Relaxed structures from a DFT study of interstitial H near the interface of Si3N4 on Si(001)

They can include metastable forms and reference structures, such as a clean host or a free molecule. Learned potentials proposed many of the starting structures, and made any amorphous part.

A periodic cell (H19N72Si163, charge -1), relaxed in r2SCAN:
254
Lattice="11.5491 0 0 0 11.5491 0 0.5542 0.4135 28.1478" pbc="T T T"
N 6.861 3.673 0.098
N 11.434 4.993 0.128
H 6.318 1.204 0.186
H 0.156 5.954 0.301
Si 6.729 9.624 0.292
N 4.133 0.268 0.535
N 4.04 3.971 0.487
Si 9.713 0.344 0.826
Si 9.924 4.562 0.978
Si 9.714 8.479 0.955
Si 2.489 3.468 1.151
Si 2.558 11.505 1.225
Si 5.652 0.574 1.318
Si 5.633 3.964 1.27
Si 2.895 7.75 1.326
Si 5.301 7.938 1.41
N 6.47 10.67 1.677
Si 9.91 2.341 2.192
Si 2.153 5.703 2.345
Si 9.776 6.401 2.37
Si 5.907 5.954 2.48
Si 2.222 9.646 2.583
Si 9.696 10.15 2.558
Si 2.243 1.815 2.708
Si 5.844 2.239 2.844
Si 5.953 9.595 2.952
Si 0.201 6.079 3.694
Si 0.162 2.155 3.774
Si 8.014 2.178 3.762
Si 7.893 6.066 3.782
Si 0.17 9.878 3.796
Si 3.997 5.873 3.877
Si 7.954 9.767 4.104
Si 3.984 9.878 4.116
Si 3.999 2.086 4.205
Si 0.179 4.129 5.101
Si 7.943 4.1 5.142
Si 0.179 0.238 5.201
Si 7.908 0.266 5.249
Si 0.214 7.931 5.164
Si 4.028 7.827 5.264
Si 4.006 4.083 5.38
Si 7.937 7.824 5.352
Si 4.017 0.183 5.514
Si 9.844 4.085 6.537
Si 9.828 0.202 6.618
Si 2.027 4.108 6.606
Si 6.023 4.066 6.581
Si 9.89 7.845 6.622
Si 2.093 7.905 6.591
Si 5.964 7.857 6.623
Si 2.021 0.231 6.704
Si 6.027 0.214 6.701
Si 9.833 2.173 7.933
Si 2.054 2.193 7.99
Si 5.99 2.175 7.993
Si 9.857 5.949 7.99
Si 2.069 6.005 7.978
Si 5.979 5.955 7.986
Si 2.078 9.799 7.987
Si 5.987 9.779 7.987
Si 9.826 9.787 7.972
Si 4.019 2.175 9.304
Si 7.925 2.173 9.327
Si 4.02 5.971 9.306
Si 7.905 5.968 9.331
Si 4.032 9.791 9.316
Si 11.708 2.175 9.363
Si 0.197 5.967 9.379
Si 7.898 9.759 9.353
Si 11.732 9.767 9.371
Si 4.027 0.202 10.601
Si 7.902 0.203 10.612
Si 11.731 0.198 10.639
Si 4.01 4.083 10.695
Si 7.895 4.084 10.729
Si 4.022 7.863 10.711
Si 11.747 4.081 10.761
Si 7.883 7.838 10.755
Si 11.733 7.847 10.777
Si 5.958 0.236 11.928
Si 2.118 0.216 11.968
Si 9.809 11.686 11.974
Si 2.131 4.085 12.119
Si 5.926 4.095 12.053
Si 9.816 4.088 12.099
Si 2.13 7.843 12.138
Si 5.925 7.84 12.11
Si 9.801 7.8 12.128
Si 5.889 2.135 13.32
Si 9.818 2.072 13.271
Si 2.083 9.866 13.34
Si 5.981 9.881 13.283
Si 2.158 2.107 13.368
Si 9.8 9.773 13.367
Si 2.152 5.939 13.615
Si 5.888 5.921 13.569
Si 9.811 5.928 13.605
Si 7.862 2.026 14.529
Si 11.736 2.023 14.601
Si 4.053 10.023 14.582
Si 7.864 9.742 14.683
Si 11.715 9.782 14.719
Si 4.035 2.194 14.803
Si 7.816 5.848 14.927
Si 11.772 5.925 14.995
Si 4.034 5.929 15.128
Si 7.853 11.723 15.92
Si 4.127 8.222 15.985
Si 11.646 11.724 16.027
Si 4.015 0.277 16.132
Si 7.872 3.743 16.08
Si 11.724 3.788 16.103
Si 7.771 7.867 16.152
Si 11.848 7.978 16.246
Si 4 3.806 16.582
H 9.619 9.783 17.119
Si 9.683 0.672 17.285
Si 9.801 3.147 17.283
Si 9.748 8.295 17.297
Si 2.362 8.673 17.406
Si 6.032 11.698 17.382
Si 1.995 11.779 17.408
Si 5.91 8.528 17.479
Si 6.173 3.218 17.641
Si 1.812 3.299 17.738
N 6.085 10.134 18.181
N 2.115 10.239 18.266
N 6.277 1.55 18.437
N 1.633 1.63 18.485
N 2.769 7.423 18.553
N 5.651 7.379 18.757
N 9.812 3.984 18.87
N 6.653 4.331 18.941
N 1.339 4.513 18.941
H 6.392 6.691 18.854
H 11.587 7.166 18.894
H 6.819 10.101 18.901
N 4.019 5.091 19.436
Si 4.175 6.825 19.423
N 11.133 9.87 19.427
Si 9.926 11.132 19.394
Si 1.353 7.318 19.547
Si 9.826 8.686 19.601
Si 8.229 4.049 19.666
Si 11.336 4.231 19.762
Si 1.24 10.133 19.798
Si 0.783 1.35 20.054
N 8.747 10.046 20.096
N 10.669 0.853 20.21
Si 6.409 1.671 20.2
Si 5.373 4.293 20.188
Si 2.472 4.878 20.269
H 10.046 1.628 20.414
N 7.827 2.591 20.589
N 1.627 8.715 20.554
N 5.102 2.695 20.683
N 0.516 2.908 20.658
N 1.74 6.315 20.82
H 3.975 10.261 20.829
N 1.582 11.517 20.81
N 9.289 7.718 20.95
H 6.13 8.645 20.978
N 8.396 5.014 21.084
N 4.146 7.154 21.195
N 10.954 5.045 21.268
N 5.969 0.535 21.46
Si 2.568 7.709 21.546
H 6.522 5.771 21.631
Si 8.345 9.174 21.573
N 5.776 5.088 21.667
Si 9.596 6.124 21.683
N 6.616 9.192 21.686
N 3.086 4.351 21.812
N 3.971 10.366 21.845
Si 8.31 3.544 21.978
Si 11.253 3.466 22.046
Si 4.878 1.774 22.136
Si 4.279 5.683 22.223
Si 2.65 11.445 22.235
N 3.163 1.553 22.35
Si 5.686 10.539 22.252
N 9.796 2.733 22.351
H 11.56 8.761 22.557
Si 2.497 3.082 22.837
H 11.078 11.536 22.756
N 11.28 7.929 23.064
N 2.389 8.044 23.131
N 0.814 3.025 23.227
N 8.981 9.492 23.172
N 9.28 6.37 23.413
N 7.997 3.74 23.682
N 8.219 0.892 23.771
N 5.446 2.015 23.784
N 2.095 10.811 23.807
N 10.906 11.492 23.76
Si 9.107 2.349 23.868
N 4.202 5.905 23.922
Si 9.79 8.04 23.861
N 6.018 10.797 23.94
Si 1.08 7.4 23.953
N 1.331 5.754 24.116
Si 9.236 11.027 24.09
H 4.405 7.891 24.279
Si 2.658 9.218 24.334
Si 6.587 0.828 24.385
N 3.071 3.498 24.375
Si 8.379 5.255 24.458
H 0.572 5.248 24.566
N 4.29 8.814 24.687
Si 2.81 5.172 24.752
N 7.022 6.182 24.838
Si 0.784 11.507 24.769
Si 11.966 2.712 24.851
Si 4.461 2.753 25.048
Si 5.485 5.569 25.015
N 10.259 2.463 25.055
Si 5.631 9.696 25.245
N 1.371 8.417 25.332
N 1.285 1.454 25.529
N 10.048 8.36 25.588
N 8.825 10.773 25.724
N 5.215 4.083 25.809
N 11.904 4.027 25.949
N 7.014 8.74 25.894
N 9.084 4.827 26.004
N 6.587 0.933 26.128
N 11.856 10.694 26.146
N 3.918 1.653 26.251
Si 10.252 3.647 26.266
Si 6.769 7.102 26.335
Si 11.609 9.012 26.261
Si 8.684 9.194 26.336
N 2.801 5.315 26.488
N 5.205 6.489 26.541
N 4.862 10.505 26.545
Si 2.319 1.676 26.924
Si 7.993 11.745 26.921
Si 5.045 0.586 26.954
H 4.181 9.931 27.024
Si 4.441 5.055 27.071
Si 1.414 4.535 27.169
H 10.132 3.123 27.624
N 7.87 6.7 27.557
Si 8.603 5.177 27.66
Si 12.012 11.028 27.83
N 9.032 1.033 27.899
N 2.096 3.149 27.932
N 11.626 9.21 28.033
N 2.047 11.851 27.986
H 7.619 3.103 28.072
H 8.205 7.461 28.138
H 2.993 8.363 28.067
N 8.83 9.182 28.107

A periodic cell (H19N72Si163, net moment 1 μB), relaxed in r2SCAN:
254
Lattice="11.5491 0 0 0 11.5491 0 0.5542 0.4135 28.1478" pbc="T T T"
H 7.64 7.044 0.006
N 6.848 3.687 0.09
N 11.436 4.984 0.133
H 6.326 1.213 0.187
H 0.16 5.943 0.312
Si 6.73 9.601 0.307
N 4.131 0.289 0.535
N 4.037 3.969 0.487
Si 9.739 0.323 0.858
Si 9.72 8.461 0.941
Si 9.925 4.55 0.967
Si 2.487 3.462 1.147
Si 2.558 11.515 1.228
Si 5.649 0.591 1.317
Si 5.626 3.969 1.27
Si 2.89 7.748 1.315
Si 5.298 7.928 1.407
N 6.457 10.675 1.662
Si 9.907 2.338 2.216
Si 2.155 5.702 2.343
Si 9.775 6.388 2.372
Si 5.907 5.954 2.485
Si 2.23 9.645 2.577
Si 9.718 10.1 2.572
Si 2.242 1.819 2.713
Si 5.844 2.249 2.848
Si 5.949 9.601 2.945
Si 0.204 6.077 3.691
Si 0.167 2.157 3.783
Si 8.008 2.187 3.774
Si 7.893 6.069 3.783
Si 0.191 9.883 3.805
Si 3.994 5.874 3.88
Si 7.946 9.79 4.104
Si 3.98 9.87 4.119
Si 4 2.087 4.208
Si 0.18 4.133 5.108
Si 0.181 0.243 5.213
Si 7.943 4.108 5.152
Si 0.214 7.927 5.167
Si 7.911 0.279 5.26
Si 4.027 7.824 5.271
Si 7.938 7.831 5.345
Si 4.008 4.085 5.382
Si 4.024 0.182 5.512
Si 9.845 4.09 6.541
Si 9.831 0.206 6.626
Si 2.03 4.11 6.61
Si 6.023 4.069 6.585
Si 2.092 7.907 6.596
Si 5.966 7.864 6.623
Si 9.888 7.854 6.621
Si 2.028 0.229 6.705
Si 6.027 0.215 6.707
Si 9.834 2.177 7.938
Si 2.059 2.193 7.991
Si 5.991 2.178 7.996
Si 2.069 6.006 7.981
Si 5.983 5.96 7.987
Si 9.854 5.954 7.991
Si 2.08 9.8 7.992
Si 5.989 9.782 7.991
Si 9.827 9.791 7.977
Si 4.021 2.176 9.306
Si 7.926 2.175 9.33
Si 4.022 5.977 9.305
Si 7.906 5.972 9.334
Si 4.033 9.793 9.318
Si 11.711 2.176 9.364
Si 0.196 5.973 9.38
Si 0.184 9.769 9.375
Si 7.899 9.76 9.357
Si 4.029 0.204 10.602
Si 7.904 0.205 10.614
Si 11.733 0.2 10.641
Si 4.011 4.087 10.694
Si 7.895 4.086 10.731
Si 4.024 7.865 10.713
Si 11.747 4.083 10.759
Si 7.884 7.84 10.758
Si 11.734 7.85 10.78
Si 5.959 0.237 11.93
Si 2.119 0.217 11.969
Si 9.81 11.688 11.976
Si 2.132 4.089 12.117
Si 5.926 4.098 12.054
Si 9.817 4.09 12.099
Si 2.132 7.845 12.139
Si 5.926 7.841 12.112
Si 9.802 7.802 12.13
Si 5.889 2.137 13.319
Si 9.819 2.074 13.272
Si 2.084 9.868 13.34
Si 5.982 9.882 13.283
Si 2.159 2.11 13.366
Si 9.802 9.775 13.367
Si 2.153 5.941 13.614
Si 5.888 5.922 13.569
Si 9.812 5.929 13.605
Si 7.862 2.027 14.529
Si 11.738 2.025 14.6
Si 4.054 10.023 14.582
Si 7.864 9.742 14.683
Si 11.717 9.783 14.72
Si 4.035 2.196 14.802
Si 7.817 5.848 14.926
Si 11.773 5.926 14.995
Si 4.035 5.93 15.128
Si 7.853 11.724 15.918
Si 4.127 8.222 15.984
Si 11.647 11.725 16.026
Si 4.016 0.278 16.13
Si 7.872 3.744 16.079
Si 11.725 3.79 16.102
Si 7.771 7.867 16.15
Si 11.849 7.978 16.245
Si 3.999 3.808 16.58
H 9.62 9.783 17.119
Si 9.684 0.672 17.283
Si 9.802 3.147 17.28
Si 9.749 8.295 17.295
Si 2.363 8.674 17.406
Si 6.031 11.698 17.381
Si 1.996 11.779 17.408
Si 5.91 8.528 17.478
Si 6.172 3.218 17.639
Si 1.813 3.299 17.738
N 6.084 10.135 18.179
N 2.115 10.239 18.266
N 6.276 1.55 18.436
N 1.634 1.631 18.485
N 2.769 7.424 18.554
H 6.393 6.689 18.849
N 5.652 7.379 18.756
N 9.813 3.983 18.869
N 6.652 4.33 18.94
N 1.34 4.513 18.94
H 11.585 7.166 18.897
H 6.817 10.101 18.9
N 4.019 5.091 19.438
Si 4.176 6.825 19.421
N 11.133 9.871 19.429
Si 9.926 11.133 19.393
Si 1.352 7.318 19.547
Si 9.827 8.687 19.598
Si 8.229 4.048 19.661
Si 11.337 4.23 19.76
Si 1.24 10.133 19.797
Si 0.783 1.351 20.052
N 8.747 10.046 20.095
N 10.668 0.854 20.209
Si 6.409 1.67 20.197
Si 5.374 4.293 20.187
Si 2.472 4.878 20.268
H 10.046 1.632 20.399
N 7.827 2.59 20.588
N 1.627 8.716 20.557
N 5.102 2.694 20.682
N 0.518 2.908 20.66
N 1.741 6.315 20.821
H 3.971 10.246 20.834
N 1.581 11.518 20.81
N 9.29 7.719 20.95
H 6.124 8.637 20.988
N 8.395 5.014 21.081
N 4.149 7.154 21.195
N 10.954 5.045 21.267
N 5.969 0.536 21.464
Si 2.571 7.709 21.543
H 6.519 5.772 21.629
Si 8.343 9.172 21.566
N 5.777 5.085 21.67
Si 9.594 6.123 21.676
N 6.615 9.191 21.689
N 3.085 4.351 21.815
N 3.97 10.364 21.849
Si 8.307 3.545 21.973
Si 11.252 3.467 22.044
Si 4.876 1.775 22.132
Si 4.279 5.682 22.221
Si 5.684 10.539 22.249
Si 2.649 11.446 22.23
N 3.162 1.553 22.354
N 9.795 2.735 22.351
H 11.562 8.751 22.535
Si 2.493 3.082 22.836
H 11.081 11.533 22.754
N 11.283 7.93 23.06
N 2.394 8.04 23.131
N 0.809 3.026 23.231
N 8.979 9.491 23.171
N 9.278 6.37 23.409
N 7.993 3.739 23.681
N 8.219 0.889 23.771
N 5.446 2.017 23.784
Si 9.791 8.036 23.85
N 2.096 10.81 23.807
N 10.907 11.489 23.758
Si 9.104 2.35 23.862
N 4.2 5.905 23.924
Si 1.082 7.398 23.946
N 6.015 10.799 23.943
N 1.327 5.752 24.119
Si 9.237 11.024 24.078
H 4.401 7.891 24.302
Si 2.658 9.218 24.328
Si 6.585 0.829 24.375
N 3.066 3.497 24.377
Si 8.376 5.256 24.449
H 0.562 5.246 24.554
Si 2.808 5.172 24.749
N 4.286 8.818 24.703
N 7.021 6.184 24.839
Si 0.786 11.504 24.764
Si 11.959 2.707 24.851
Si 4.459 2.755 25.042
Si 5.484 5.568 25.014
N 10.251 2.451 25.059
Si 5.632 9.698 25.245
N 1.373 8.414 25.329
N 1.28 1.45 25.53
N 10.051 8.354 25.583
N 8.835 10.768 25.721
N 5.214 4.081 25.81
N 7.017 8.745 25.902
N 11.893 4.017 25.959
N 9.078 4.825 26
N 6.596 0.935 26.13
N 11.856 10.69 26.145
N 3.918 1.646 26.244
Si 11.61 9.004 26.248
Si 10.241 3.641 26.262
Si 6.77 7.101 26.332
Si 8.69 9.182 26.326
N 2.799 5.313 26.489
N 5.208 6.488 26.546
N 4.892 10.504 26.569
Si 2.319 1.675 26.917
Si 8.001 11.742 26.893
Si 5.047 0.592 26.955
H 4.199 9.933 27.037
Si 4.439 5.054 27.069
Si 1.414 4.53 27.166
H 10.085 3.095 27.615
Si 8.599 5.178 27.65
N 7.881 6.708 27.551
Si 12.03 11.008 27.822
N 9.024 0.967 27.949
N 2.098 3.143 27.929
H 7.563 3.119 28.025
N 11.629 9.199 28.028
N 2.043 11.851 27.99
H 2.997 8.365 28.054
N 8.832 9.19 28.104

A periodic cell (H19N72Si163, charge +1), relaxed in HSE06:
254
Lattice="11.5491 0 0 0 11.5491 0 0.5542 0.4135 28.1478" pbc="T T T"
Si 6.567 8.934 0.034
H 8.05 1.732 0.089
N 11.358 4.992 0.089
N 6.561 10.629 0.121
H 0.048 5.958 0.275
N 4.025 3.93 0.464
N 4.152 0.214 0.57
Si 9.789 0.397 0.875
Si 9.89 4.524 0.988
Si 9.731 8.455 0.959
Si 2.468 3.46 1.146
Si 5.624 3.788 1.194
Si 2.544 11.516 1.24
Si 2.822 7.719 1.336
Si 5.632 11.399 1.415
Si 5.216 7.821 1.547
Si 9.963 2.356 2.248
Si 2.128 5.658 2.341
Si 9.773 6.371 2.372
Si 5.907 5.797 2.498
Si 9.637 10.156 2.509
Si 5.986 1.912 2.568
Si 2.175 9.632 2.58
Si 2.267 1.801 2.704
Si 5.716 9.664 2.929
Si 8.022 2.153 3.738
Si 0.189 6.045 3.699
Si 0.209 2.138 3.803
Si 7.881 6.048 3.777
Si 0.118 9.875 3.781
Si 3.978 5.755 3.874
Si 7.816 9.846 3.965
Si 4.145 1.924 4.058
Si 3.844 9.728 4.227
Si 0.181 4.105 5.115
Si 7.931 4.078 5.123
Si 0.169 7.913 5.145
Si 0.165 0.215 5.207
Si 7.891 0.265 5.238
Si 7.856 7.881 5.248
Si 4.05 3.922 5.302
Si 3.955 7.686 5.31
Si 4.007 0.117 5.497
Si 9.829 4.054 6.523
Si 9.809 0.175 6.61
Si 2.065 4.026 6.564
Si 6.02 4.027 6.564
Si 2.028 7.837 6.61
Si 5.929 7.834 6.601
Si 9.812 7.855 6.558
Si 2.016 0.198 6.695
Si 6.01 0.182 6.694
Si 9.812 2.148 7.923
Si 9.812 5.945 7.941
Si 5.978 2.145 7.986
Si 2.039 2.151 7.99
Si 2.054 5.927 7.961
Si 5.969 5.928 7.962
Si 5.971 9.75 7.978
Si 2.069 9.76 7.974
Si 9.806 9.763 7.957
Si 7.909 2.149 9.322
Si 4.008 2.154 9.299
Si 7.887 5.946 9.316
Si 11.712 5.931 9.34
Si 4.008 5.955 9.287
Si 7.883 9.735 9.344
Si 4.018 9.771 9.309
Si 11.687 2.15 9.353
Si 11.718 9.741 9.354
Si 4.016 0.183 10.596
Si 7.89 0.181 10.605
Si 11.716 0.173 10.627
Si 3.999 4.07 10.684
Si 7.88 4.066 10.719
Si 11.715 4.06 10.745
Si 4.014 7.844 10.701
Si 7.871 7.817 10.744
Si 11.727 7.816 10.75
Si 5.949 0.222 11.923
Si 2.103 0.204 11.958
Si 5.914 4.086 12.046
Si 9.798 11.671 11.968
Si 2.111 4.08 12.099
Si 9.797 4.074 12.095
Si 2.119 7.83 12.124
Si 5.917 7.827 12.104
Si 9.796 7.784 12.111
Si 5.882 2.126 13.313
Si 9.807 2.06 13.267
Si 2.072 9.856 13.331
Si 5.977 9.87 13.28
Si 2.146 2.102 13.352
Si 9.794 9.76 13.357
Si 2.14 5.931 13.603
Si 5.882 5.913 13.564
Si 9.802 5.92 13.597
Si 7.855 2.023 14.528
Si 11.728 2.026 14.593
Si 4.046 10.023 14.572
Si 7.862 9.742 14.682
Si 11.707 9.781 14.715
Si 4.026 2.191 14.789
Si 7.812 5.849 14.924
Si 11.762 5.929 14.989
Si 4.025 5.923 15.116
Si 7.851 11.726 15.926
Si 4.119 8.221 15.973
Si 11.645 11.729 16.019
Si 4.016 0.281 16.127
Si 7.868 3.742 16.078
Si 11.72 3.794 16.096
Si 7.773 7.872 16.151
Si 11.841 7.984 16.248
Si 3.998 3.805 16.567
H 9.619 9.812 17.132
Si 9.689 0.684 17.279
Si 9.8 3.154 17.281
Si 9.744 8.32 17.307
Si 2.358 8.688 17.396
Si 6.031 11.706 17.389
Si 1.994 11.793 17.398
Si 5.905 8.537 17.464
Si 6.173 3.217 17.645
Si 1.813 3.312 17.729
N 6.082 10.137 18.175
N 2.112 10.253 18.257
N 1.633 1.647 18.477
N 6.28 1.556 18.46
N 2.772 7.442 18.55
N 5.652 7.384 18.74
H 6.375 6.674 18.797
N 9.812 3.999 18.87
N 6.655 4.337 18.943
N 1.345 4.529 18.94
H 11.586 7.199 18.892
H 6.82 10.099 18.885
N 4.024 5.106 19.438
Si 4.179 6.84 19.407
N 11.142 9.892 19.441
Si 9.943 11.158 19.393
Si 1.358 7.341 19.536
Si 9.834 8.721 19.616
Si 8.233 4.073 19.664
Si 11.338 4.251 19.751
Si 1.254 10.155 19.787
Si 0.794 1.372 20.039
N 8.767 10.084 20.125
N 10.685 0.873 20.219
Si 6.422 1.704 20.213
Si 5.378 4.311 20.186
Si 2.477 4.903 20.259
H 10.066 1.656 20.388
N 7.831 2.633 20.614
N 1.639 8.738 20.551
N 5.112 2.716 20.704
N 0.512 2.93 20.652
N 1.748 6.339 20.816
N 1.606 11.543 20.803
H 4.007 10.235 20.892
N 9.311 7.775 20.997
N 8.4 5.059 21.081
H 6.141 8.679 21.056
N 4.161 7.175 21.186
N 10.956 5.069 21.265
N 6.006 0.585 21.516
Si 2.584 7.726 21.524
H 6.524 5.798 21.599
Si 8.364 9.231 21.596
N 5.789 5.107 21.666
Si 9.603 6.157 21.677
N 6.639 9.244 21.741
N 3.097 4.384 21.812
N 4.005 10.414 21.896
Si 11.255 3.491 22.033
Si 8.309 3.6 21.985
Si 4.892 1.808 22.154
Si 4.289 5.706 22.206
Si 2.663 11.487 22.221
Si 5.715 10.594 22.289
N 3.18 1.586 22.367
N 9.79 2.782 22.377
H 11.602 8.732 22.444
Si 2.509 3.117 22.827
H 11.023 11.59 22.804
N 11.316 7.974 23.05
N 2.422 8.086 23.112
N 0.826 3.05 23.21
N 8.974 9.555 23.238
N 9.288 6.429 23.416
N 8.005 3.815 23.702
N 5.442 2.045 23.822
Si 9.825 8.095 23.817
N 2.1 10.852 23.799
N 10.894 11.546 23.813
N 8.231 0.955 23.879
Si 9.119 2.425 23.896
N 4.223 5.943 23.92
Si 1.115 7.44 23.929
N 6.067 10.836 24.008
N 1.366 5.8 24.096
H 4.437 7.937 24.236
Si 9.239 11.091 24.176
Si 2.674 9.263 24.303
Si 6.59 0.896 24.435
N 3.074 3.531 24.379
H 0.601 5.281 24.508
Si 8.394 5.335 24.464
Si 2.827 5.207 24.745
N 4.306 8.835 24.691
Si 11.996 2.75 24.83
Si 0.806 11.549 24.764
N 7.041 6.292 24.892
Si 5.492 5.639 25.022
N 10.286 2.524 25.072
Si 4.455 2.795 25.065
N 1.414 8.448 25.318
Si 5.567 9.776 25.276
N 1.294 1.49 25.535
N 10.105 8.41 25.546
N 5.234 4.133 25.804
N 11.956 4.094 25.889
N 8.828 10.848 25.874
N 9.107 4.885 26.008
N 11.887 10.723 26.136
N 6.58 1.034 26.198
Si 10.321 3.747 26.232
Si 11.669 9.045 26.244
N 3.924 1.728 26.315
N 6.997 8.844 26.277
Si 6.777 7.078 26.44
Si 8.83 9.222 26.352
N 2.808 5.343 26.493
N 4.774 10.575 26.526
N 5.204 6.514 26.577
Si 2.304 1.719 26.939
Si 5.028 0.63 27.003
H 4.068 10.027 26.995
Si 7.965 11.89 27.004
Si 4.428 5.072 27.077
H 6.892 3.484 27.239
Si 1.412 4.571 27.16
H 10.282 3.27 27.62
Si 8.549 5.082 27.661
N 7.824 6.614 27.676
Si 12.018 11.06 27.807
N 9.054 1.289 27.916
N 2.055 3.179 27.936
N 7.313 3.948 28.042
H 8.445 7.337 28.024
N 11.612 9.259 28.017
N 2.031 11.884 27.997
H 3.001 8.322 28.053
N 8.857 9.014 28.06
